Relaxed point defects in YAsTe (Pnma)

Each is one defect in a periodic cell, named by the atoms that it adds and removes. Nearby atoms may have rearranged, and its site needn't be the most stable one. Unless it was free, the lattice is the bulk crystal's, which may come from another functional.

Y in place of one As atom (As15Te16Y17, charge -2), loosely relaxed in r2SCAN:
48
Lattice="-7.559 -8.1179 0 7.559 -8.1179 0 -7.559 0 9.9601" pbc="T T T"
As -2.94 -7.072 0.237
As -3.06 -11.283 0.441
As 4.508 -11.005 0.444
As 4.477 -7.108 0.449
Y -5.442 -7.104 1.102
Te -0.617 -9.174 1.479
Te -0.619 -5.043 1.48
Y 1.747 -11.212 1.573
Y -5.792 -11.142 1.581
Y 1.712 -7.118 1.607
Te -0.531 -13.336 1.663
Te -0.483 -0.88 1.663
Y -1.954 -7.078 3.421
Y -2.351 -15.243 3.491
Te -4.473 -13.132 3.532
Y -2.015 -11.153 3.467
Te 3.069 -9.205 3.526
Te -4.413 -9.048 3.463
Te -4.434 -5.141 3.474
Y -2.019 -3.014 3.474
Y -6.746 -7.114 3.946
As 0.668 -11.195 4.649
As -6.92 -11.13 4.639
As 0.701 -7.129 4.618
As -8.193 -9.058 5.417
As -0.696 -9.136 5.407
As -8.138 -5.121 5.435
As -0.688 -5.07 5.403
Te -3.262 -7.102 6.44
Te -3.175 -11.145 6.457
Te -10.778 -7.109 6.483
Te -3.166 -3.08 6.47
Y -5.543 -13.203 6.573
Y -5.529 -1.039 6.59
Y -5.531 -9.291 6.677
Y -5.523 -4.929 6.691
Y -9.241 -9.142 8.317
Y -9.246 -5.031 8.313
Te -7.005 -15.216 8.427
Y -1.8 -9.09 8.401
Te -6.899 -7.091 8.435
Y -1.776 -5.1 8.398
Te -6.969 -11.224 8.56
Te -6.992 -2.964 8.563
As -11.842 -9.292 9.506
As -11.817 -4.949 9.528
As -4.512 -9.078 9.618
As -4.511 -5.106 9.629

Y in place of one As atom (As15Te16Y17, charge +1, atomic moments summing to 0.7 μB), loosely relaxed in r2SCAN:
48
Lattice="-7.559 -8.1179 0 7.559 -8.1179 0 -7.559 0 9.9601" pbc="T T T"
As -2.944 -7.11 0.323
As -3.05 -11.195 0.406
As 4.476 -7.107 0.419
As -3.031 -3.006 0.413
Y -5.718 -7.095 1.178
Te -0.658 -9.163 1.477
Te -0.666 -5.062 1.48
Te -0.648 -13.269 1.56
Y -5.832 -11.176 1.572
Y 1.72 -11.181 1.565
Y 1.701 -7.124 1.59
Te -0.605 -0.939 1.61
Te -4.403 -9.145 3.416
Y -2.02 -7.099 3.389
Te -4.427 -5.071 3.433
Y -2.212 -15.22 3.458
Te -4.455 -13.175 3.505
Y -2.014 -11.172 3.451
Te 3.102 -9.151 3.504
Y -2.013 -3.033 3.452
Y -6.356 -7.145 4.297
As -6.861 -11.166 4.624
As 0.699 -11.13 4.613
As 0.695 -7.09 4.583
As -8.156 -9.149 5.403
As -0.752 -9.121 5.379
As -8.122 -5.076 5.375
As -0.745 -5.11 5.38
Te -3.354 -7.108 6.387
Y -5.525 -13.21 6.548
Te -3.168 -11.155 6.459
Te -10.727 -7.102 6.451
Te -3.185 -3.055 6.46
Y -5.533 -0.996 6.545
Y -5.554 -9.33 6.776
Y -5.558 -4.883 6.755
Y -9.279 -9.143 8.314
Y -9.269 -5.043 8.306
Te -7.028 -15.206 8.368
Y -1.821 -9.095 8.368
Y -1.827 -5.085 8.362
Te -6.923 -7.1 8.459
Te -6.983 -11.262 8.553
Te -6.98 -2.928 8.552
As -4.397 -13.149 9.507
As -11.991 -9.16 9.501
As -4.52 -9.116 9.632
As -4.532 -5.061 9.625

Y in place of one As atom (As15Te16Y17, charge -1, atomic moments summing to 0.8 μB), loosely relaxed in r2SCAN:
48
Lattice="-7.559 -8.1179 0 7.559 -8.1179 0 -7.559 0 9.9601" pbc="T T T"
As -2.924 -7.084 0.259
As -3.058 -11.274 0.434
As 4.482 -7.11 0.445
As -3.035 -2.909 0.445
Y -5.492 -7.101 1.1
Te -0.623 -9.166 1.493
Te -0.633 -5.05 1.493
Te -0.538 -13.322 1.633
Y 1.749 -11.208 1.574
Y -5.809 -11.144 1.579
Y 1.708 -7.121 1.599
Te -0.509 -0.892 1.64
Y -1.981 -7.083 3.407
Y -2.31 -15.229 3.504
Te -4.479 -13.132 3.518
Y -2.015 -11.173 3.456
Te 3.07 -9.191 3.524
Te -4.422 -9.062 3.457
Te -4.431 -5.131 3.476
Y -2.011 -3.001 3.472
Y -6.743 -7.127 3.955
As 0.723 -7.101 4.606
As -6.888 -11.163 4.655
As 0.679 -11.139 4.651
As -8.176 -9.114 5.43
As -0.732 -9.12 5.407
As -8.142 -5.065 5.423
As -0.712 -5.106 5.411
Te -3.272 -7.106 6.448
Te -3.167 -11.143 6.46
Te -10.752 -7.11 6.486
Te -3.171 -3.079 6.471
Y -5.514 -13.206 6.583
Y -5.517 -1.023 6.596
Y -5.53 -9.297 6.7
Y -5.542 -4.922 6.687
Y -9.236 -9.154 8.325
Y -9.236 -5.032 8.317
Te -7.009 -15.212 8.405
Y -1.79 -9.091 8.406
Te -6.897 -7.095 8.438
Y -1.785 -5.098 8.401
Te -6.959 -11.238 8.556
Te -6.965 -2.956 8.562
As -11.86 -9.265 9.502
As -11.831 -4.965 9.526
As -4.518 -9.084 9.622
As -4.518 -5.11 9.624

Y in place of one Te atom (As16Te15Y17, charge +1, atomic moments summing to 1.2 μB), relaxed in r2SCAN:
48
Lattice="-7.559 -8.1179 0 7.559 -8.1179 0 -7.559 0 9.9601" pbc="T T T"
As -3.106 -7.032 0.346
As -3.103 -10.974 0.394
As 4.532 -7.163 0.431
As -3.05 -3.079 0.378
Te -0.552 -5.203 1.35
Te -0.65 -13.152 1.482
Y -5.746 -11.25 1.478
Te -0.527 -9.029 1.454
Te -0.615 -1.06 1.481
Y 1.752 -11.169 1.577
Y -5.859 -7.112 1.556
Y 1.971 -7.057 1.979
Y -1.986 -11.084 3.331
Y -1.983 -15.221 3.427
Te -4.382 -9.124 3.399
Y -2.036 -7.074 3.397
Y -2.009 -3.085 3.371
Te -4.417 -5.087 3.452
Te -4.318 -13.084 3.602
Te 3.216 -9.22 3.594
As -6.863 -11.147 4.552
As 0.727 -11.145 4.587
As -6.809 -7.088 4.584
As 0.688 -7.061 4.668
As -8.228 -9.115 5.395
As -0.742 -9.129 5.366
As -8.271 -5.091 5.371
As -0.757 -5.074 5.395
Y -5.395 -9.167 6.332
Te -3.078 -11.133 6.421
Te -10.755 -7.09 6.424
Te -3.206 -3.123 6.414
Te -3.094 -7.1 6.468
Y -5.529 -5.125 6.53
Y -5.551 -13.133 6.573
Y -5.575 -1.01 6.584
Y -9.617 -9.223 8.302
Y -9.386 -5.05 8.313
Te -6.96 -10.957 8.447
Y -1.685 -9.132 8.385
Te -6.973 -15.134 8.477
Y -1.888 -5.009 8.491
Te -6.905 -3.099 8.456
Y -6.827 -7.618 9.036
As -4.556 -13.143 9.545
As -12.123 -9.073 9.594
As -4.394 -9.089 9.594
As -4.828 -5.589 9.561

Y in place of one Te atom (As16Te15Y17, charge +3), loosely relaxed in r2SCAN:
48
Lattice="-7.559 -8.1179 0 7.559 -8.1179 0 -7.559 0 9.9601" pbc="T T T"
As -3.027 -7.11 0.316
As -3.106 -11.153 0.353
As 4.535 -7.094 0.421
As -3.082 -3.055 0.357
Te -0.548 -5.229 1.335
Te -0.638 -9.119 1.447
Te -0.65 -13.2 1.484
Y -5.79 -11.202 1.542
Te -0.637 -1.05 1.472
Y 1.745 -11.196 1.571
Y -5.836 -7.132 1.551
Y 2.024 -7.055 2.038
Y -2.009 -3.096 3.346
Y -1.985 -15.234 3.429
Y -1.986 -11.142 3.398
Te -4.404 -9.142 3.423
Y -2.051 -7.102 3.403
Te -4.407 -5.102 3.434
Te -4.332 -13.077 3.628
Te 3.217 -9.248 3.575
As -6.851 -11.159 4.544
As 0.731 -11.153 4.597
As -6.813 -7.087 4.597
As 0.678 -7.083 4.665
As -8.239 -9.138 5.35
As -0.748 -9.137 5.386
As -8.266 -5.093 5.387
As -0.751 -5.088 5.369
Te -3.138 -11.088 6.437
Y -5.473 -9.16 6.371
Te -10.732 -7.081 6.415
Te -3.169 -3.128 6.387
Te -3.129 -7.106 6.459
Y -5.477 -5.053 6.481
Y -5.555 -13.15 6.573
Y -5.554 -1.015 6.572
Y -9.546 -9.236 8.201
Y -9.463 -4.955 8.267
Y -1.708 -9.094 8.399
Y -1.777 -5.054 8.411
Te -6.931 -15.176 8.484
Te -6.946 -10.967 8.475
Te -6.923 -3.119 8.459
Y -6.902 -7.46 9.307
As -4.532 -13.177 9.541
As -12.09 -9.128 9.545
As -4.661 -5.301 9.546
As -4.511 -8.985 9.597

Y in place of one Te atom (As16Te15Y17, charge -1, atomic moments summing to 1.3 μB), relaxed in r2SCAN:
48
Lattice="-7.559 -8.1179 0 7.559 -8.1179 0 -7.559 0 9.9601" pbc="T T T"
As -3.093 -7.054 0.341
As 4.474 -7.081 0.339
As -3.064 -10.931 0.406
As -3.047 -3.203 0.394
Te -0.447 -5.218 1.379
Te -0.618 -13.14 1.474
Y -5.71 -11.233 1.458
Y 1.816 -11.142 1.498
Te -0.481 -9.04 1.509
Y -5.843 -7.11 1.527
Te -0.61 -1.064 1.466
Y 2.041 -7.042 1.925
Y -1.971 -11.075 3.333
Y -2.004 -3.116 3.325
Y -1.952 -15.227 3.407
Te -4.394 -9.107 3.43
Y -2.035 -7.076 3.387
Te -4.427 -5.087 3.443
Te -4.28 -13.08 3.575
Te 3.249 -9.216 3.552
As -6.867 -11.183 4.523
As 0.734 -11.123 4.575
As -6.829 -7.074 4.604
As 0.698 -7.073 4.643
As -8.22 -9.153 5.365
As -0.738 -9.121 5.372
As -0.748 -5.086 5.375
As -8.254 -5.048 5.361
Te -3.13 -11.113 6.433
Y -5.463 -9.135 6.402
Te -10.751 -7.084 6.413
Te -3.215 -3.123 6.381
Te -3.11 -7.099 6.45
Y -5.553 -13.139 6.566
Y -5.571 -5.136 6.564
Y -5.567 -1.004 6.568
Y -9.565 -9.223 8.262
Y -9.386 -5.01 8.321
Y -1.777 -9.136 8.424
Te -7.005 -15.15 8.459
Te -6.964 -11 8.455
Y -1.92 -4.991 8.481
Te -6.92 -3.046 8.453
Y -6.977 -7.489 9.187
As -4.535 -8.922 9.458
As -4.846 -5.468 9.494
As -4.503 -13.19 9.553
As -12.078 -9.075 9.583

Y in place of one Te atom (As16Te15Y17, charge -3), loosely relaxed in r2SCAN:
48
Lattice="-7.559 -8.1179 0 7.559 -8.1179 0 -7.559 0 9.9601" pbc="T T T"
As 4.443 -7.061 0.311
As -3.007 -10.883 0.396
As -3.104 -7.1 0.353
As -3.003 -3.335 0.43
Y -5.664 -11.248 1.438
Te -0.382 -5.249 1.447
Te -0.588 -13.139 1.466
Y 1.893 -11.124 1.459
Y -5.84 -7.137 1.544
Te -0.61 -1.092 1.462
Te -0.443 -9.057 1.578
Y 2.091 -7.072 1.974
Y -1.989 -3.174 3.32
Y -1.933 -15.224 3.428
Y -1.95 -11.085 3.374
Te -4.379 -9.129 3.446
Y -2.027 -7.095 3.426
Te -4.43 -5.113 3.475
Te -4.247 -13.077 3.577
Te 3.309 -9.25 3.561
As -6.871 -11.228 4.52
As 0.675 -11.113 4.571
As -6.902 -7.148 4.596
As 0.673 -7.071 4.664
As -8.213 -9.224 5.33
As -0.716 -9.104 5.405
As -0.742 -5.077 5.4
As -8.2 -5.047 5.352
Y -5.541 -9.11 6.422
Te -10.789 -7.081 6.405
Te -3.233 -3.123 6.4
Te -3.188 -11.115 6.451
Te -3.144 -7.105 6.472
Y -5.596 -5.14 6.496
Y -5.57 -13.149 6.573
Y -5.582 -1.011 6.551
Y -9.53 -9.182 8.214
Y -9.418 -5.038 8.314
Te -7.033 -15.172 8.472
Te -6.966 -11 8.465
Y -1.85 -9.162 8.471
Y -1.934 -4.981 8.498
Te -6.947 -3.077 8.452
Y -6.971 -7.37 9.332
As -4.618 -8.86 9.402
As -4.846 -5.431 9.502
As -12.059 -9.1 9.563
As -12.035 -5.129 9.582

Y in place of one Te atom (As16Te15Y17, charge +2, atomic moments summing to 0.6 μB), loosely relaxed in r2SCAN:
48
Lattice="-7.559 -8.1179 0 7.559 -8.1179 0 -7.559 0 9.9601" pbc="T T T"
As -3.009 -7.094 0.319
As -3.118 -11.127 0.363
As 4.55 -7.101 0.431
As -3.084 -3.038 0.359
Te -0.536 -5.222 1.335
Te -0.639 -13.176 1.474
Y -5.772 -11.218 1.536
Te -0.628 -9.12 1.489
Y -5.831 -7.123 1.546
Te -0.618 -1.053 1.476
Y 1.756 -11.18 1.576
Y 2.007 -7.054 1.953
Y -1.98 -15.23 3.421
Y -1.992 -11.138 3.389
Te -4.396 -9.129 3.422
Y -2.041 -7.092 3.404
Te -4.412 -5.101 3.447
Y -2.012 -3.091 3.352
Te -4.331 -13.09 3.605
Te 3.215 -9.219 3.581
As -6.856 -11.152 4.552
As 0.735 -11.153 4.599
As -6.815 -7.071 4.589
As 0.697 -7.079 4.648
As -8.23 -9.132 5.372
As -0.735 -9.132 5.38
As -8.266 -5.085 5.384
As -0.741 -5.087 5.374
Te -3.127 -11.095 6.432
Y -5.442 -9.142 6.37
Te -10.713 -7.08 6.437
Te -3.199 -3.157 6.379
Te -3.117 -7.109 6.458
Y -5.531 -5.123 6.547
Y -5.541 -13.146 6.567
Y -5.554 -1.013 6.571
Y -9.585 -9.281 8.22
Y -9.426 -4.933 8.285
Y -1.707 -9.094 8.398
Y -1.81 -5.048 8.422
Te -6.935 -15.16 8.477
Te -6.944 -10.969 8.46
Te -6.911 -3.084 8.467
Y -7.007 -7.566 9.231
As -4.517 -13.163 9.542
As -12.095 -9.111 9.566
As -4.497 -8.962 9.586
As -4.705 -5.384 9.556

Y in place of one Te atom (As16Te15Y17, charge -2, atomic moments summing to 0.7 μB), loosely relaxed in r2SCAN:
48
Lattice="-7.559 -8.1179 0 7.559 -8.1179 0 -7.559 0 9.9601" pbc="T T T"
As 4.45 -7.057 0.315
As -3.052 -10.933 0.393
As -3.113 -7.071 0.357
As -3.012 -3.268 0.423
Te -0.403 -5.259 1.411
Te -0.602 -13.14 1.47
Y -5.703 -11.246 1.462
Y 1.859 -11.122 1.462
Te -0.468 -9.045 1.51
Y -5.839 -7.112 1.543
Te -0.61 -1.072 1.467
Y 2.059 -7.049 1.904
Y -1.956 -11.078 3.345
Y -1.993 -3.147 3.32
Y -1.931 -15.222 3.42
Te -4.38 -9.117 3.432
Y -2.031 -7.084 3.392
Te 3.278 -9.201 3.536
Te -4.424 -5.089 3.466
Te -4.258 -13.091 3.572
As -6.862 -11.218 4.517
As 0.721 -11.095 4.564
As -6.858 -7.093 4.623
As 0.701 -7.083 4.638
As -8.183 -9.18 5.363
As -0.734 -9.103 5.386
As -0.729 -5.093 5.379
As -8.224 -5.018 5.365
Te -3.144 -11.121 6.437
Y -5.468 -9.137 6.401
Te -10.753 -7.07 6.411
Te -3.126 -7.084 6.436
Te -3.214 -3.134 6.39
Y -5.585 -5.115 6.536
Y -5.553 -13.149 6.565
Y -5.564 -0.997 6.556
Y -9.575 -9.211 8.26
Te -6.97 -10.996 8.447
Y -1.837 -9.128 8.449
Y -9.392 -5.002 8.354
Te -6.938 -3.028 8.449
Te -7.014 -15.161 8.472
Y -1.917 -5.004 8.475
Y -7.033 -7.437 9.216
As -4.622 -8.855 9.393
As -4.869 -5.425 9.467
As -4.491 -13.208 9.567
As -12.09 -9.091 9.578

As in place of one Y atom (As17Te16Y15, charge -2), relaxed in r2SCAN:
48
Lattice="-7.559 -8.1179 0 7.559 -8.1179 0 -7.559 0 9.9601" pbc="T T T"
As -2.96 -11.342 0.442
As 4.522 -11.026 0.408
As 4.52 -7.13 0.419
As -3.084 -6.756 0.542
As -5.267 -7.845 0.935
Te -0.629 -13.218 1.503
Y -5.811 -11.17 1.482
Te -0.656 -9.109 1.502
Te -0.583 -5.025 1.489
Te -0.681 -1.019 1.521
Y 1.74 -11.198 1.586
Y 1.731 -7.111 1.585
Y -2.007 -15.206 3.408
Y -2.031 -11.171 3.398
Te -4.378 -9.103 3.431
Y -2.051 -7.005 3.399
Y -2.061 -3.021 3.431
Te -4.445 -13.175 3.504
Te 3.112 -9.111 3.516
Te -4.432 -5.031 3.527
As -6.865 -11.106 4.592
As 0.718 -11.145 4.594
As -6.868 -7.055 4.573
As 0.718 -7.071 4.592
As -8.302 -9.113 5.418
As -0.73 -9.124 5.368
As -8.295 -5.083 5.408
As -0.731 -5.049 5.398
Te -3.227 -11.11 6.436
Te -10.745 -7.11 6.483
Te -3.147 -7.09 6.469
Y -5.536 -5.062 6.547
Te -3.122 -3.045 6.509
Y -5.538 -13.176 6.595
Y -5.576 -9.085 6.558
Y -5.558 -1.073 6.561
Y -1.756 -9.109 8.399
Y -1.715 -5.076 8.422
Y -9.391 -5.027 8.366
Te -7.095 -3.093 8.432
Te -6.882 -15.248 8.487
Te -6.953 -11.113 8.486
Y -9.306 -9.053 8.468
Te -6.945 -7.052 8.483
As -11.965 -9.575 9.362
As -4.464 -12.981 9.618
As -4.531 -9.086 9.583
As -4.459 -5.135 9.588

As in place of one Y atom (As17Te16Y15, charge -4), loosely relaxed in r2SCAN:
48
Lattice="-7.559 -8.1179 0 7.559 -8.1179 0 -7.559 0 9.9601" pbc="T T T"
As 4.482 -11.118 0.336
As -2.996 -11.138 0.413
As -3.045 -7.109 0.389
As 4.471 -7.062 0.356
Te -0.618 -5.036 1.444
Te -0.976 -1.089 1.413
Te -0.619 -13.256 1.474
Y 1.789 -11.278 1.535
Te -0.559 -9.145 1.462
Y 1.768 -7.076 1.518
Y -5.864 -10.999 1.598
As -5.97 -8.164 2.178
Y -2.024 -15.154 3.429
Y -1.908 -11.222 3.4
Y -1.984 -7.044 3.369
Y -2.117 -3.07 3.432
Te -4.425 -13.16 3.457
Te 3.118 -9.096 3.467
Te -4.4 -5.077 3.491
Te -4.076 -9.189 3.688
As -6.919 -7.438 4.416
As -6.867 -11.184 4.555
As 0.711 -11.101 4.614
As 0.764 -7.048 4.558
As -8.307 -9.276 5.332
As -0.67 -9.018 5.355
As -0.712 -5.065 5.362
As -8.217 -4.842 5.412
Te -3.24 -11.116 6.448
Te -10.691 -7.086 6.427
Y -5.569 -9.126 6.505
Te -3.177 -7.032 6.467
Y -5.568 -5.03 6.456
Te -3.186 -3.031 6.5
Y -5.525 -13.212 6.581
Y -5.537 -0.973 6.556
Y -1.789 -9.07 8.315
Y -9.345 -4.995 8.347
Y -9.307 -9.097 8.395
Te -6.941 -7.044 8.394
Y -1.744 -5.051 8.411
Te -6.977 -15.211 8.45
Te -6.924 -11.142 8.464
Te -6.958 -2.977 8.471
As -4.52 -9.088 9.531
As -4.494 -4.987 9.549
As -12.003 -9.117 9.596
As -12.043 -5.168 9.55

As in place of one Y atom (As17Te16Y15, charge -1, atomic moments summing to 0.6 μB), relaxed in r2SCAN:
48
Lattice="-7.559 -8.1179 0 7.559 -8.1179 0 -7.559 0 9.9601" pbc="T T T"
As 4.511 -7.124 0.411
As -3.015 -2.939 0.396
As -3.005 -11.314 0.454
As -3.107 -6.883 0.484
As -5.414 -7.8 1.026
Te -0.662 -13.206 1.497
Te -0.643 -9.125 1.492
Te -0.629 -5.057 1.484
Te -0.673 -1.033 1.502
Y -5.833 -11.205 1.563
Y 1.749 -11.22 1.574
Y 1.735 -7.126 1.588
Y -2.001 -15.21 3.41
Y -2.029 -11.162 3.402
Te -4.402 -9.105 3.437
Y -2.048 -7.041 3.407
Y -2.067 -3.033 3.44
Te -4.434 -13.192 3.516
Te 3.125 -9.121 3.507
Te -4.42 -5.053 3.506
As -6.864 -11.116 4.603
As 0.725 -11.136 4.588
As 0.723 -7.071 4.591
As -6.861 -7.05 4.574
As -8.298 -9.112 5.416
As -0.728 -9.122 5.368
As -8.284 -5.072 5.406
As -0.729 -5.058 5.398
Te -3.206 -11.103 6.432
Te -10.717 -7.097 6.485
Te -3.146 -7.087 6.466
Y -5.519 -5.061 6.532
Te -3.123 -3.029 6.517
Y -5.545 -1.027 6.529
Y -5.526 -13.174 6.593
Y -5.569 -9.083 6.56
Y -9.285 -9.061 8.441
Y -1.75 -9.097 8.392
Y -1.729 -5.069 8.413
Y -9.344 -4.992 8.364
Te -6.9 -15.228 8.481
Te -6.944 -11.117 8.482
Te -6.938 -7.049 8.487
Te -6.981 -3.043 8.453
As -12.011 -9.442 9.419
As -4.457 -13.027 9.573
As -4.513 -9.099 9.577
As -4.495 -5.125 9.588

Te in place of one Y atom (As16Te17Y15, charge +1), loosely relaxed in r2SCAN:
48
Lattice="-7.559 -8.1179 0 7.559 -8.1179 0 -7.559 0 9.9601" pbc="T T T"
As 4.495 -7.119 0.336
As -2.996 -3.016 0.34
As -3.002 -11.205 0.366
As -3.027 -7.104 0.411
Te -0.707 -13.159 1.429
Te -0.616 -9.153 1.449
Te -0.601 -5.078 1.442
Te -0.672 -1.055 1.441
Y -5.765 -11.175 1.524
Y 1.783 -11.179 1.506
Y 1.754 -7.128 1.525
Te -6.287 -7.086 2.142
Y -2.155 -15.232 3.392
Y -2.023 -11.126 3.398
Y -2.012 -7.101 3.355
Y -2.025 -3.086 3.368
Te -4.434 -13.182 3.467
Te 3.121 -9.158 3.468
Te -4.42 -9.138 3.517
Te -4.421 -5.069 3.507
As -6.838 -11.176 4.555
As 0.74 -11.118 4.56
As 0.746 -7.094 4.551
As -6.955 -7.097 4.771
As -8.374 -9.234 5.343
As -0.697 -9.135 5.339
As -0.708 -5.108 5.331
As -8.348 -5.034 5.33
Te -3.107 -11.183 6.431
Te -10.699 -7.098 6.445
Te -3.131 -7.1 6.416
Te -3.095 -3.025 6.427
Y -5.493 -9.177 6.528
Y -5.501 -5.036 6.533
Y -5.51 -0.996 6.549
Y -5.521 -13.206 6.551
Y -1.711 -9.094 8.317
Y -1.717 -5.074 8.313
Te -6.924 -11.15 8.44
Y -9.312 -9.087 8.394
Te -6.892 -7.094 8.404
Y -9.292 -5.077 8.387
Te -6.895 -3.037 8.437
Te -6.869 -15.215 8.462
As -4.484 -9.117 9.514
As -4.488 -5.062 9.522
As -4.457 -13.172 9.585
As -12.033 -9.102 9.604

Te in place of one Y atom (As16Te17Y15, charge -1), loosely relaxed in r2SCAN:
48
Lattice="-7.559 -8.1179 0 7.559 -8.1179 0 -7.559 0 9.9601" pbc="T T T"
As 4.517 -11.016 0.398
As 4.497 -7.129 0.409
As -2.962 -11.362 0.454
As -2.968 -6.708 0.536
Te -5.389 -7.78 1.008
Te -0.64 -13.237 1.487
Te -0.661 -9.113 1.5
Te -0.616 -5.037 1.481
Y 1.729 -3.064 1.463
Te -0.754 -1.053 1.504
Y 1.737 -11.199 1.573
Y 1.721 -7.118 1.579
Y -2.036 -15.212 3.407
Y -2.016 -11.19 3.389
Y -2.042 -7.015 3.424
Y -2.093 -3.031 3.443
Te -4.459 -13.175 3.49
Te -4.364 -9.141 3.486
Te 3.095 -9.118 3.508
Te -4.441 -5.041 3.514
As -6.882 -11.114 4.58
As 0.72 -11.146 4.581
As -6.88 -7.061 4.561
As 0.72 -7.07 4.587
As -8.314 -9.113 5.41
As -0.733 -9.124 5.36
As -8.295 -5.085 5.385
As -0.74 -5.048 5.397
Te -3.241 -11.101 6.412
Te -10.746 -7.106 6.477
Te -3.159 -7.08 6.465
Y -5.539 -5.054 6.534
Te -3.131 -3.028 6.533
Y -5.562 -1.067 6.528
Y -5.532 -13.169 6.576
Y -5.589 -9.078 6.556
Y -9.365 -5.002 8.315
Te -6.925 -15.251 8.429
Y -1.791 -9.114 8.377
Y -1.734 -5.071 8.417
Te -7.088 -3.065 8.421
Te -6.95 -11.123 8.479
Y -9.261 -9.027 8.459
Te -6.931 -7.034 8.474
As -11.912 -9.583 9.303
As -4.435 -12.979 9.593
As -4.546 -9.084 9.576
As -4.476 -5.132 9.585

Te in place of one Y atom (As16Te17Y15, charge -3), loosely relaxed in r2SCAN:
48
Lattice="-7.559 -8.1179 0 7.559 -8.1179 0 -7.559 0 9.9601" pbc="T T T"
As -3.013 -11.3 0.396
As 4.501 -11.029 0.416
As 4.49 -7.108 0.399
As -2.919 -6.735 0.644
Te -5.334 -7.779 0.875
Te -0.668 -13.228 1.461
Y -5.781 -11.05 1.511
Te -0.648 -9.131 1.508
Te -0.564 -5.003 1.502
Te -0.754 -1.016 1.489
Y 1.737 -11.228 1.603
Y 1.726 -7.105 1.595
Y -2.034 -15.204 3.407
Y -2.025 -11.19 3.438
Y -2.067 -3.019 3.443
Te -4.437 -13.16 3.482
Te 3.116 -9.122 3.497
Y -2.009 -7.042 3.491
Te -4.394 -5.054 3.539
Te -4.284 -9.166 3.634
As -6.859 -7.085 4.549
As 0.683 -11.253 4.576
As -6.863 -11.029 4.579
As 0.641 -7.075 4.591
As -0.672 -9.204 5.356
As -8.299 -9.075 5.41
As -8.297 -5.139 5.396
As -0.662 -4.961 5.362
Y -5.573 -13.185 6.52
Te -3.234 -11.164 6.467
Te -10.767 -7.106 6.493
Te -3.203 -7.083 6.485
Y -5.546 -5.062 6.543
Te -3.136 -3.018 6.511
Y -5.612 -1.077 6.46
Y -5.558 -9.108 6.567
Te -7.072 -15.232 8.231
Y -1.815 -9.11 8.364
Y -1.758 -5.061 8.382
Y -9.395 -5.024 8.385
Te -7.106 -3.07 8.444
Te -6.937 -11.137 8.489
Y -9.246 -9.049 8.453
Te -6.94 -7.042 8.482
As -11.936 -9.528 9.168
As -4.555 -9.087 9.588
As -4.502 -5.103 9.575
As -4.44 -13.028 9.665

Te in place of one Y atom (As16Te17Y15, charge -2, atomic moments summing to 0.6 μB), loosely relaxed in r2SCAN:
48
Lattice="-7.559 -8.1179 0 7.559 -8.1179 0 -7.559 0 9.9601" pbc="T T T"
As -2.981 -11.331 0.433
As 4.511 -11.02 0.408
As 4.494 -7.117 0.401
As -2.95 -6.718 0.587
Te -5.373 -7.764 0.956
Te -0.652 -13.235 1.472
Y -5.805 -11.123 1.487
Te -0.655 -9.122 1.504
Te -0.589 -5.023 1.49
Te -0.751 -1.032 1.497
Y 1.738 -11.213 1.586
Y 1.726 -7.112 1.585
Y -2.036 -15.208 3.405
Y -2.018 -11.196 3.415
Y -2.077 -3.026 3.443
Te -4.45 -13.168 3.489
Te 3.105 -9.123 3.503
Y -2.024 -7.032 3.456
Te -4.412 -5.047 3.527
Te -4.316 -9.166 3.569
As -6.87 -7.077 4.55
As 0.704 -11.199 4.582
As -6.872 -11.073 4.582
As 0.682 -7.071 4.585
As -0.703 -9.162 5.358
As -8.309 -9.094 5.411
As -8.295 -5.115 5.39
As -0.701 -5.01 5.38
Te -3.234 -11.132 6.439
Y -5.553 -13.176 6.547
Te -10.755 -7.104 6.484
Te -3.179 -7.082 6.474
Y -5.542 -5.064 6.538
Te -3.141 -3.023 6.519
Y -5.59 -1.066 6.498
Y -5.573 -9.092 6.56
Te -7.002 -15.235 8.315
Y -9.381 -5.011 8.346
Y -1.8 -9.111 8.37
Y -1.745 -5.064 8.396
Te -7.095 -3.072 8.429
Te -6.943 -11.126 8.481
Y -9.264 -9.039 8.459
Te -6.938 -7.039 8.479
As -11.934 -9.556 9.256
As -4.437 -12.996 9.62
As -4.551 -9.085 9.581
As -4.485 -5.115 9.58

Te in place of one As atom (As15Te17Y16, charge -1), relaxed in r2SCAN:
48
Lattice="-7.559 -8.1179 0 7.559 -8.1179 0 -7.559 0 9.9601" pbc="T T T"
As -3.037 -11.181 0.397
As -3.02 -7.116 0.38
As 4.505 -7.113 0.389
As -3.038 -3.053 0.39
Te -0.608 -13.221 1.49
Te -0.606 -9.149 1.478
Te -0.617 -5.098 1.461
Te -0.631 -1.036 1.487
Y -5.792 -11.187 1.568
Y 1.763 -11.18 1.585
Y -5.765 -7.163 1.555
Y 1.759 -7.122 1.563
Y -2.088 -15.187 3.43
Y -1.974 -11.153 3.446
Y -2.029 -7.112 3.403
Y -2.021 -3.078 3.392
Te -4.395 -13.185 3.479
Te -4.32 -9.198 3.471
Te 3.184 -9.132 3.484
Te -4.39 -5.085 3.484
As -6.827 -11.291 4.596
As 0.712 -11.026 4.629
Te -6.918 -7.258 4.563
As 0.74 -7.067 4.587
As -8.292 -9.424 5.401
As -0.694 -9.015 5.395
As -0.732 -5.128 5.388
As -8.238 -4.724 5.426
Te -3.197 -11.119 6.479
Te -10.643 -7.086 6.452
Te -3.18 -7.085 6.466
Y -5.562 -5.04 6.505
Te -3.162 -3.047 6.473
Y -5.493 -0.983 6.547
Y -5.483 -13.204 6.562
Y -5.522 -9.188 6.558
Y -9.285 -9.13 8.391
Y -1.741 -9.092 8.379
Y -1.741 -5.06 8.392
Y -9.277 -4.997 8.351
Te -6.909 -15.199 8.485
Te -6.917 -11.169 8.499
Te -6.919 -7.082 8.46
Te -6.899 -2.99 8.496
As -4.475 -13.177 9.563
As -12.034 -9.125 9.558
As -4.494 -9.125 9.566
As -4.494 -5.054 9.552
